Relaxed structures from a DFT study of As on N's site at the I1 stacking fault on (0001) in AlN (P63mc)

They can include metastable forms and reference structures, such as a clean host or a free molecule. Learned potentials proposed many of the starting structures, and made any amorphous part.

A guest at one site (Al132AsN131), relaxed in r2SCAN:
264
Lattice="9.3213 -5.3817 0 0 10.7633 0 -1.5536 0.8969 27.4203" pbc="T T T"
N 4.666 -2.693 1.86
N 7.763 -2.688 1.855
N -0.001 0 1.875
N 3.108 0 1.875
N 6.219 -0.003 1.86
N 1.554 2.692 1.875
N 4.665 2.694 1.855
N 7.762 2.688 1.86
N 0 5.388 1.86
N 3.107 5.388 1.86
N 6.209 5.379 1.86
N 1.554 8.068 1.855
Al 7.756 -4.479 2.442
Al 4.673 0.903 2.442
Al -0.011 3.596 2.442
Al 3.118 3.596 2.442
Al -0.001 8.956 2.442
Al 3.108 8.956 2.442
Al 6.214 -1.794 2.459
Al 1.554 0.897 2.46
Al 7.768 0.897 2.458
Al 6.214 3.588 2.459
Al 1.554 6.279 2.459
Al 4.661 6.279 2.458
N 4.683 0.907 4.33
N -0.019 3.602 4.33
N 3.126 3.602 4.33
N 7.746 6.288 4.33
N -0.003 8.946 4.33
N 3.11 8.946 4.33
N 6.214 -1.794 4.357
N 1.554 0.897 4.378
N 7.768 0.897 4.355
N 6.214 3.588 4.357
N 1.554 6.279 4.357
N 4.661 6.279 4.355
Al 3.151 -0.025 4.878
Al 1.554 2.742 4.878
Al -0.044 10.738 4.878
Al 7.768 -2.691 4.951
Al 6.22 -0.001 4.951
Al 4.66 2.691 4.951
Al 7.763 2.687 4.951
Al -0.001 5.388 4.951
Al 3.109 5.388 4.951
Al 6.208 5.38 4.951
Al 1.554 8.073 4.951
Al 4.665 8.069 4.951
N 3.162 -0.031 6.746
N 1.554 2.755 6.746
N -0.055 10.732 6.746
N 4.672 -2.694 6.849
N 6.223 -0.008 6.849
N 7.757 2.688 6.849
N 0.003 5.393 6.849
N 3.104 5.393 6.849
N 6.206 5.374 6.849
N 7.781 -2.698 6.859
N 4.647 2.683 6.859
N 1.553 8.088 6.859
Al 1.553 0.897 7.039
Al 3.12 -1.787 7.445
Al 4.662 0.883 7.445
Al 7.768 0.897 7.442
Al 0.012 3.597 7.445
Al 3.095 3.597 7.445
Al 4.661 6.279 7.442
Al 7.766 6.264 7.445
Al -0.013 8.976 7.445
Al 6.225 -1.8 7.452
Al 6.204 3.582 7.452
Al 1.553 6.291 7.452
As 1.554 0.897 9.306
N 7.768 0.897 9.342
N 4.661 6.279 9.342
N 6.236 -1.806 9.36
N 4.753 0.879 9.356
N 6.192 3.575 9.36
N -0.03 3.678 9.356
N 3.137 3.678 9.356
N 1.553 6.305 9.36
N 7.675 6.261 9.356
N -0.062 8.899 9.356
N 3.169 8.899 9.356
Al 7.791 -2.704 9.954
Al 6.273 -0.02 9.955
Al 7.721 2.65 9.955
Al 4.637 2.678 9.954
Al -0.012 5.444 9.955
Al 3.119 5.444 9.955
Al 6.155 5.362 9.955
Al 4.708 8.032 9.955
Al 1.553 8.1 9.954
Al 3.366 -0.149 10.067
Al 1.553 2.991 10.067
Al -0.259 10.614 10.067
N 7.778 -2.696 11.864
N 3.167 -0.034 11.931
N 6.23 -0.006 11.862
N 4.651 2.685 11.864
N 7.754 2.681 11.862
N 1.553 2.76 11.931
N -0.002 5.399 11.862
N 3.109 5.399 11.862
N 6.199 5.375 11.862
N 1.553 8.084 11.864
N 4.674 8.063 11.862
N -0.06 10.729 11.931
Al 1.553 0.897 12.389
Al 6.221 -1.798 12.456
Al 4.689 0.9 12.489
Al 7.768 0.897 12.467
Al -0.017 3.612 12.489
Al 3.123 3.612 12.489
Al 6.207 3.584 12.456
Al 1.553 6.287 12.456
Al 4.661 6.279 12.467
Al 7.739 6.282 12.489
Al -0.012 8.944 12.489
Al 3.119 8.944 12.489
N 1.553 0.897 14.338
N 7.756 -4.479 14.388
N 6.212 -1.792 14.368
N 4.672 0.903 14.388
N 7.768 0.897 14.375
N -0.01 3.595 14.388
N 3.117 3.595 14.388
N 6.216 3.589 14.368
N 1.553 6.276 14.368
N 4.661 6.279 14.375
N -0.001 8.957 14.388
N 3.108 8.957 14.388
Al 6.208 -3.581 14.983
Al 1.553 -0.892 14.965
Al 4.66 -0.896 14.976
Al 7.76 -0.894 14.983
Al 0.004 1.792 14.965
Al 3.103 1.792 14.965
Al 6.22 1.8 14.983
Al 1.553 4.485 14.976
Al 4.669 4.487 14.983
Al 7.768 4.485 14.976
Al 0.002 7.168 14.983
Al 3.105 7.168 14.983
N 6.211 -3.585 16.875
N 1.554 -0.894 16.863
N 4.661 -0.897 16.87
N 7.764 -0.896 16.875
N 0.002 1.793 16.863
N 3.105 1.793 16.863
N 6.217 1.797 16.875
N 1.553 4.485 16.87
N 4.665 4.486 16.875
N 7.768 4.485 16.87
N 0.001 7.172 16.875
N 3.106 7.172 16.875
Al 7.769 -4.483 17.454
Al 3.105 -1.793 17.455
Al 6.212 -1.792 17.464
Al 1.553 0.897 17.456
Al 4.66 0.899 17.455
Al 7.768 0.897 17.464
Al -0.001 3.586 17.454
Al 3.108 3.587 17.454
Al 6.217 3.59 17.464
Al 1.553 6.276 17.464
Al 4.661 6.279 17.464
Al 0.002 8.97 17.454
N 7.768 -4.484 19.35
N 3.106 -1.793 19.351
N 6.213 -1.793 19.356
N 1.553 0.897 19.351
N 4.66 0.898 19.351
N 7.768 0.897 19.356
N 0 3.587 19.35
N 3.107 3.587 19.35
N 6.215 3.589 19.356
N 1.554 6.278 19.356
N 4.661 6.279 19.356
N 0.001 8.97 19.35
Al 6.215 -3.588 19.942
Al 1.553 -0.896 19.94
Al 4.659 -0.896 19.941
Al 7.768 -0.897 19.942
Al 0 1.794 19.94
Al 3.107 1.794 19.94
Al 6.213 1.794 19.942
Al 1.553 4.483 19.941
Al 4.66 4.484 19.942
Al 7.769 4.486 19.941
Al 0 7.177 19.942
Al 3.107 7.177 19.942
N 6.215 -3.588 21.836
N 1.553 -0.896 21.834
N 4.66 -0.897 21.835
N 7.769 -0.897 21.836
N 0 1.794 21.835
N 3.107 1.794 21.834
N 6.214 1.794 21.835
N 1.553 4.484 21.835
N 4.66 4.484 21.836
N 7.769 4.486 21.835
N 0 7.177 21.836
N 3.107 7.176 21.835
Al 7.769 -4.484 22.425
Al 3.107 -1.793 22.423
Al 6.215 -1.794 22.424
Al 1.553 0.897 22.424
Al 4.66 0.897 22.423
Al 7.768 0.897 22.423
Al 0 3.587 22.425
Al 3.107 3.587 22.424
Al 6.215 3.588 22.422
Al 1.554 6.278 22.422
Al 4.661 6.279 22.423
Al 0 8.971 22.424
N 7.769 -4.484 24.32
N 3.106 -1.793 24.317
N 6.215 -1.794 24.318
N 1.553 0.898 24.319
N 4.66 0.898 24.317
N 7.768 0.896 24.317
N 0 3.587 24.32
N 3.106 3.587 24.319
N 6.215 3.588 24.316
N 1.554 6.278 24.316
N 4.661 6.279 24.317
N 0 8.971 24.319
Al 6.215 -3.588 24.907
Al 1.554 -0.896 24.907
Al 4.66 -0.896 24.903
Al 7.768 -0.897 24.907
Al 0 1.794 24.91
Al 3.107 1.793 24.907
Al 6.214 1.794 24.904
Al 1.553 4.485 24.907
Al 4.661 4.485 24.903
Al 7.767 4.485 24.907
Al 0 7.175 24.903
Al 3.107 7.176 24.904
N 6.215 -3.589 26.803
N 1.555 -0.896 26.803
N 4.66 -0.897 26.795
N 7.769 -0.896 26.803
N 0 1.794 26.807
N 3.107 1.793 26.803
N 6.214 1.794 26.797
N 1.552 4.485 26.803
N 4.661 4.485 26.795
N 7.767 4.486 26.803
N 0 7.175 26.795
N 3.107 7.176 26.797
Al 7.768 -4.485 27.394
Al 3.11 -1.795 27.387
Al 6.212 -1.792 27.384
Al 1.554 0.897 27.394
Al 4.663 0.895 27.387
Al 7.768 0.9 27.387
Al 0 3.588 27.394
Al 3.109 3.589 27.384
Al 6.211 3.587 27.387
Al 1.553 6.282 27.387
Al 4.658 6.277 27.387
Al 0 8.967 27.384

A guest at one site (Al132AsN131), relaxed in r2SCAN:
264
Lattice="9.3213 -5.3817 0 0 10.7633 0 -1.5536 0.8969 27.4203" pbc="T T T"
As 1.554 2.691 1.835
N 4.661 -2.691 1.87
N 7.676 -2.672 1.885
N 3.137 -0.089 1.885
N 6.192 0.013 1.888
N 4.753 2.71 1.885
N 7.768 2.691 1.87
N 6.236 5.395 1.888
N -0.062 5.452 1.885
N 3.169 5.452 1.885
N 1.554 8.047 1.888
N -0.03 10.674 1.885
Al 7.791 -4.471 2.482
Al 6.155 -1.773 2.483
Al 4.638 0.91 2.482
Al 7.721 0.938 2.483
Al 6.273 3.608 2.483
Al 1.554 6.252 2.482
Al 4.708 6.32 2.483
Al -0.012 8.908 2.483
Al 3.119 8.908 2.483
Al 9.062 -1.644 2.597
Al 1.554 0.598 2.597
Al 3.367 3.738 2.597
N 7.776 -4.48 4.391
N 6.2 -1.787 4.39
N 4.652 0.902 4.391
N 7.755 0.907 4.39
N 6.229 3.594 4.39
N 1.554 6.269 4.391
N 4.674 6.288 4.39
N -0.002 8.954 4.39
N 3.109 8.954 4.39
N 1.554 0.829 4.462
N -0.059 3.622 4.462
N 3.166 3.622 4.462
Al 1.554 2.691 4.917
Al 4.661 -2.691 4.994
Al 7.739 -2.695 5.017
Al 3.126 -0.023 5.017
Al 6.208 0.004 4.984
Al 4.69 2.686 5.017
Al 7.768 2.691 4.994
Al -0.01 5.41 5.017
Al 3.118 5.409 5.017
Al 6.22 5.385 4.984
Al 1.554 8.066 4.984
Al -0.019 10.741 5.017
N 1.554 2.691 6.848
N 4.661 -2.691 6.889
N 7.755 -2.697 6.903
N 3.119 -0.008 6.903
N 6.216 -0.001 6.884
N 4.674 2.684 6.903
N 7.768 2.691 6.889
N -0.001 5.396 6.903
N 3.108 5.396 6.903
N 6.213 5.381 6.884
N 1.554 8.074 6.884
N -0.012 10.756 6.903
Al 6.21 -1.791 7.485
Al 1.554 0.901 7.457
Al 4.667 0.893 7.489
Al 7.763 0.899 7.485
Al 0.003 3.586 7.457
Al 3.104 3.586 7.457
Al 6.219 3.591 7.485
Al 1.554 6.286 7.489
Al 4.665 6.281 7.485
Al 7.762 6.275 7.489
Al 0 8.965 7.485
Al 3.107 8.965 7.485
N 6.212 -1.791 9.377
N 1.554 0.899 9.36
N 4.663 0.896 9.379
N 7.765 0.898 9.377
N 0.001 3.587 9.36
N 3.106 3.587 9.36
N 6.217 3.59 9.377
N 1.554 6.281 9.379
N 4.664 6.28 9.377
N 7.766 6.278 9.379
N 0.001 8.966 9.377
N 3.106 8.966 9.377
Al 4.661 -2.691 9.967
Al 7.77 -2.689 9.958
Al 0.003 0.001 9.958
Al 3.105 0.001 9.958
Al 6.214 0 9.969
Al 1.554 2.691 9.953
Al 4.659 2.693 9.958
Al 7.768 2.691 9.967
Al -0.001 5.379 9.958
Al 3.108 5.379 9.958
Al 6.215 5.382 9.969
Al 1.554 8.072 9.969
N 4.661 -2.691 11.86
N 7.769 -2.69 11.854
N 0.001 0 11.854
N 3.106 0.001 11.854
N 6.214 0 11.861
N 1.553 2.691 11.85
N 4.66 2.692 11.854
N 7.768 2.691 11.86
N 0 5.38 11.854
N 3.108 5.381 11.854
N 6.214 5.382 11.861
N 1.554 8.072 11.861
Al 7.769 -4.484 12.443
Al 3.107 -1.793 12.446
Al 6.216 -1.794 12.446
Al 1.553 0.898 12.443
Al 4.659 0.898 12.443
Al 7.769 0.896 12.446
Al 0.001 3.587 12.443
Al 3.106 3.587 12.443
Al 6.213 3.587 12.446
Al 1.553 6.277 12.443
Al 4.66 6.278 12.446
Al 0 8.97 12.446
N 7.768 -4.484 14.351
N 3.107 -1.793 14.352
N 6.215 -1.794 14.353
N 1.553 0.898 14.351
N 4.66 0.897 14.351
N 7.769 0.896 14.353
N 0 3.588 14.351
N 3.106 3.588 14.351
N 6.214 3.587 14.352
N 1.553 6.278 14.351
N 4.66 6.279 14.353
N 0 8.97 14.353
Al 6.215 -3.588 14.953
Al 1.554 -0.896 14.952
Al 4.661 -0.897 14.952
Al 7.769 -0.897 14.954
Al 0 1.794 14.953
Al 3.107 1.794 14.952
Al 6.215 1.793 14.952
Al 1.553 4.484 14.953
Al 4.66 4.484 14.952
Al 7.767 4.485 14.952
Al 0 7.175 14.953
Al 3.106 7.176 14.952
N 6.215 -3.588 16.847
N 1.554 -0.896 16.845
N 4.662 -0.897 16.845
N 7.769 -0.897 16.848
N 0 1.795 16.848
N 3.106 1.794 16.847
N 6.215 1.793 16.845
N 1.553 4.484 16.848
N 4.66 4.484 16.845
N 7.767 4.486 16.845
N 0 7.175 16.847
N 3.106 7.175 16.845
Al 7.769 -4.485 17.435
Al 3.107 -1.794 17.432
Al 6.215 -1.793 17.435
Al 1.553 0.897 17.435
Al 4.661 0.897 17.431
Al 7.768 0.896 17.435
Al 0 3.588 17.438
Al 3.107 3.588 17.435
Al 6.214 3.588 17.432
Al 1.554 6.278 17.435
Al 4.66 6.278 17.431
Al 0 8.97 17.431
N 7.769 -4.485 19.331
N 3.107 -1.794 19.325
N 6.214 -1.792 19.331
N 1.552 0.897 19.331
N 4.661 0.897 19.324
N 7.767 0.896 19.331
N 0 3.588 19.335
N 3.107 3.589 19.331
N 6.214 3.588 19.325
N 1.555 6.278 19.331
N 4.66 6.278 19.323
N 0 8.97 19.323
Al 4.658 -0.895 19.915
Al 7.767 -0.897 19.922
Al 0 1.794 19.922
Al 3.109 1.793 19.913
Al 6.211 1.795 19.915
Al 1.554 4.485 19.922
Al 4.663 4.487 19.915
Al 7.768 4.482 19.915
Al 0 7.178 19.913
Al 3.11 7.177 19.915
Al 6.212 7.174 19.913
Al 1.553 9.863 19.915
N 4.656 -0.894 21.808
N 7.767 -0.896 21.823
N 0 1.793 21.823
N 3.112 1.791 21.803
N 6.209 1.797 21.808
N 1.555 4.485 21.823
N 4.666 4.488 21.808
N 7.768 4.479 21.808
N 0 7.181 21.803
N 3.112 7.178 21.808
N 6.21 7.173 21.803
N 1.553 9.861 21.808
Al 3.107 -1.794 22.407
Al 6.202 -1.799 22.391
Al 1.565 0.889 22.391
Al 4.661 0.897 22.407
Al 7.767 0.91 22.391
Al 0 3.588 22.409
Al 3.119 3.582 22.391
Al 6.214 3.588 22.407
Al 1.555 6.292 22.391
Al 4.661 6.279 22.407
Al 7.757 6.271 22.391
Al 0 8.97 22.407
N 3.107 -1.794 24.303
N 6.193 -1.803 24.278
N 1.573 0.883 24.278
N 4.661 0.897 24.305
N 7.765 0.921 24.278
N 0 3.588 24.327
N 3.129 3.579 24.278
N 6.214 3.588 24.303
N 1.556 6.302 24.278
N 4.661 6.279 24.305
N 7.749 6.265 24.278
N 0 8.97 24.305
Al 7.724 -0.871 24.827
Al 0 1.743 24.827
Al 1.598 4.51 24.827
Al 6.215 -3.587 24.899
Al 4.655 -0.895 24.9
Al 3.107 1.794 24.899
Al 6.21 1.798 24.9
Al 4.666 4.487 24.9
Al 7.766 4.479 24.9
Al 0 7.175 24.899
Al 3.111 7.18 24.9
Al 1.555 9.861 24.9
N 7.713 -0.865 26.695
N 0 1.731 26.695
N 1.608 4.516 26.695
N 6.228 -3.58 26.807
N 4.652 -0.889 26.798
N 3.094 1.802 26.807
N 6.203 1.797 26.798
N 4.669 4.493 26.798
N 7.77 4.474 26.798
N 0 7.16 26.807
N 3.118 7.179 26.798
N 1.551 9.855 26.798
Al 0 3.588 26.989
Al 3.107 -1.794 27.391
Al 6.213 -1.779 27.394
Al -1.541 0.889 27.394
Al 1.541 0.889 27.394
Al 4.65 0.903 27.4
Al 7.755 0.891 27.394
Al 3.108 3.603 27.394
Al 6.214 3.588 27.391
Al 1.567 6.272 27.394
Al 4.671 6.285 27.4
Al 0 8.958 27.4

A guest at one site (Al132AsN131), relaxed in r2SCAN:
264
Lattice="9.3213 -5.3817 0 0 10.7633 0 -1.5536 0.8969 27.4203" pbc="T T T"
Al 3.367 -0.149 0.107
Al 1.554 2.991 0.107
Al 9.062 5.232 0.107
N 7.776 -2.695 1.901
N 6.229 -0.006 1.899
N 4.652 2.686 1.901
N 7.755 2.682 1.899
N -0.002 5.398 1.899
N 3.109 5.398 1.899
N 6.2 5.376 1.899
N 1.554 8.083 1.901
N 4.674 8.063 1.899
N 3.166 -0.034 1.972
N 1.554 2.759 1.972
N -0.059 10.73 1.972
Al 1.554 0.897 2.427
Al 6.22 -1.797 2.494
Al 4.69 0.902 2.526
Al 7.768 0.897 2.504
Al -0.019 3.611 2.526
Al 3.126 3.611 2.526
Al 6.208 3.585 2.494
Al 1.554 6.286 2.494
Al 4.661 6.279 2.504
Al 7.739 6.284 2.526
Al -0.01 8.942 2.526
Al 3.118 8.942 2.526
N 7.755 -4.478 4.413
N 6.213 -1.793 4.394
N 1.554 0.897 4.358
N 4.674 0.904 4.413
N 7.768 0.897 4.399
N -0.012 3.596 4.413
N 3.119 3.596 4.413
N 6.216 3.589 4.394
N 1.554 6.277 4.394
N 4.661 6.279 4.399
N -0.001 8.955 4.413
N 3.108 8.955 4.413
Al 4.665 -2.693 4.995
Al 7.762 -2.687 4.999
Al 0.003 0.002 4.967
Al 3.104 0.002 4.967
Al 6.219 -0.002 4.995
Al 1.554 2.687 4.967
Al 4.667 2.695 4.999
Al 7.763 2.689 4.995
Al 0 5.387 4.995
Al 3.107 5.387 4.995
Al 6.21 5.379 4.995
Al 1.554 8.066 4.999
N 4.664 -2.691 6.887
N 7.766 -2.689 6.889
N 0.001 0.001 6.87
N 3.106 0.001 6.87
N 6.217 -0.002 6.887
N 1.554 2.69 6.87
N 4.663 2.692 6.889
N 7.765 2.69 6.887
N 0.001 5.385 6.887
N 3.106 5.385 6.887
N 6.212 5.38 6.887
N 1.554 8.071 6.889
Al 7.77 -4.486 7.467
Al 3.108 -1.791 7.467
Al 6.215 -1.794 7.478
Al 1.554 0.897 7.463
Al 4.659 0.895 7.467
Al 7.768 0.897 7.477
Al 0.003 3.587 7.467
Al 3.105 3.587 7.467
Al 6.214 3.588 7.478
Al 1.554 6.28 7.478
Al 4.661 6.279 7.477
Al 0 8.973 7.467
N 7.769 -4.485 9.363
N 3.107 -1.792 9.363
N 6.214 -1.794 9.37
N 1.553 0.897 9.36
N 4.66 0.896 9.363
N 7.768 0.897 9.369
N 0.001 3.588 9.363
N 3.106 3.588 9.363
N 6.214 3.588 9.37
N 1.554 6.279 9.37
N 4.661 6.279 9.369
N 0 8.971 9.363
Al 4.66 -2.69 9.955
Al 7.769 -2.691 9.953
Al 0.001 0.001 9.952
Al 3.106 0.001 9.952
Al 6.213 0.001 9.955
Al 1.554 2.69 9.952
Al 4.659 2.691 9.952
Al 7.769 2.692 9.955
Al 0 5.38 9.955
Al 3.107 5.381 9.955
Al 6.216 5.383 9.955
Al 1.553 8.074 9.952
N 4.66 -2.69 11.849
N 7.768 -2.691 11.848
N 0.001 0.001 11.848
N 3.106 0.001 11.847
N 6.213 0.001 11.849
N 1.554 2.691 11.848
N 4.66 2.691 11.847
N 7.769 2.691 11.849
N 0 5.381 11.849
N 3.108 5.381 11.849
N 6.215 5.383 11.849
N 1.553 8.073 11.847
Al 7.769 -4.484 12.438
Al 3.106 -1.793 12.436
Al 6.215 -1.794 12.437
Al 1.553 0.897 12.438
Al 4.66 0.898 12.436
Al 7.768 0.897 12.436
Al 0 3.587 12.438
Al 3.107 3.587 12.437
Al 6.215 3.588 12.435
Al 1.554 6.279 12.435
Al 4.661 6.279 12.436
Al 0 8.97 12.437
N 7.769 -4.484 14.346
N 3.106 -1.793 14.343
N 6.215 -1.794 14.345
N 1.553 0.898 14.346
N 4.66 0.898 14.343
N 7.768 0.896 14.343
N 0 3.587 14.346
N 3.106 3.588 14.345
N 6.215 3.588 14.342
N 1.554 6.278 14.342
N 4.661 6.279 14.343
N 0 8.971 14.345
Al 6.215 -3.588 14.946
Al 1.554 -0.896 14.946
Al 4.66 -0.896 14.942
Al 7.769 -0.897 14.946
Al 0 1.794 14.948
Al 3.107 1.794 14.946
Al 6.214 1.794 14.942
Al 1.553 4.485 14.946
Al 4.661 4.485 14.942
Al 7.767 4.485 14.946
Al 0 7.175 14.942
Al 3.107 7.176 14.942
N 6.215 -3.589 16.841
N 1.555 -0.896 16.841
N 4.66 -0.896 16.834
N 7.769 -0.896 16.841
N 0 1.794 16.845
N 3.107 1.793 16.841
N 6.214 1.794 16.835
N 1.552 4.486 16.841
N 4.661 4.485 16.834
N 7.767 4.486 16.841
N 0 7.175 16.834
N 3.107 7.176 16.835
Al 7.768 -4.485 17.432
Al 3.11 -1.795 17.425
Al 6.212 -1.792 17.422
Al 1.554 0.897 17.432
Al 4.663 0.895 17.425
Al 7.768 0.901 17.425
Al 0 3.589 17.432
Al 3.109 3.589 17.422
Al 6.211 3.587 17.425
Al 1.553 6.282 17.425
Al 4.658 6.277 17.425
Al 0 8.967 17.422
N 7.767 -4.485 19.333
N 3.113 -1.796 19.318
N 6.21 -1.791 19.313
N 1.555 0.897 19.333
N 4.666 0.894 19.318
N 7.768 0.903 19.318
N 0 3.589 19.333
N 3.112 3.591 19.313
N 6.209 3.585 19.318
N 1.553 6.285 19.318
N 4.656 6.276 19.318
N 0 8.965 19.313
Al 6.202 -3.582 19.9
Al 4.661 -0.897 19.917
Al 7.757 -0.889 19.9
Al 0 1.794 19.918
Al 3.119 1.8 19.9
Al 6.214 1.794 19.917
Al 1.565 4.493 19.9
Al 4.661 4.485 19.917
Al 7.767 4.472 19.9
Al 0 7.176 19.917
Al 3.107 7.176 19.917
Al 1.555 9.853 19.9
N 4.661 -0.897 21.815
N 7.749 -0.882 21.788
N 0 1.794 21.836
N 3.129 1.804 21.788
N 6.214 1.794 21.813
N 1.573 4.499 21.788
N 4.661 4.485 21.815
N 7.765 4.462 21.788
N 0 7.176 21.815
N 3.107 7.176 21.813
N 6.193 7.185 21.788
N 1.556 9.843 21.788
Al 1.598 0.872 22.336
Al 0 3.639 22.336
Al 7.724 6.253 22.336
Al 6.215 -1.794 22.409
Al 4.666 0.896 22.409
Al 7.766 0.903 22.409
Al 3.107 3.588 22.409
Al 6.21 3.584 22.409
Al 1.555 6.285 22.409
Al 4.655 6.277 22.409
Al 0 8.97 22.409
Al 3.111 8.966 22.409
N 1.608 0.866 24.205
N 0 3.651 24.205
N 7.713 6.247 24.205
N 3.118 -1.797 24.307
N 6.228 -1.801 24.317
N 4.669 0.89 24.307
N 7.77 0.908 24.307
N 3.094 3.58 24.317
N 6.203 3.585 24.307
N 1.551 6.29 24.307
N 4.652 6.271 24.307
N 0 8.985 24.317
Al 0 1.794 24.499
Al 1.567 -0.89 24.904
Al 4.671 -0.903 24.909
Al 7.78 -0.888 24.904
Al 3.108 1.78 24.904
Al 6.214 1.794 24.9
Al 1.541 4.493 24.904
Al 4.65 4.479 24.909
Al 7.755 4.491 24.904
Al 0 7.188 24.909
Al 3.107 7.176 24.9
Al 6.213 7.161 24.904
N 4.683 -0.909 26.818
N 7.738 -0.808 26.815
As 0 1.794 26.765
N 3.199 1.776 26.815
N 6.214 1.794 26.8
N 7.706 4.414 26.815
N 4.639 4.472 26.818
N 1.584 4.574 26.815
N 0 7.201 26.818
N 3.107 7.176 26.8
N 6.122 7.157 26.815
N 1.616 9.796 26.815
Al 6.237 -1.807 27.412
Al 4.72 0.877 27.413
Al 7.756 0.959 27.413
Al 6.167 3.547 27.413
Al 3.084 3.575 27.412
Al 1.566 6.34 27.413
Al 4.602 6.259 27.413
Al 3.154 8.929 27.413
Al 0 8.996 27.412
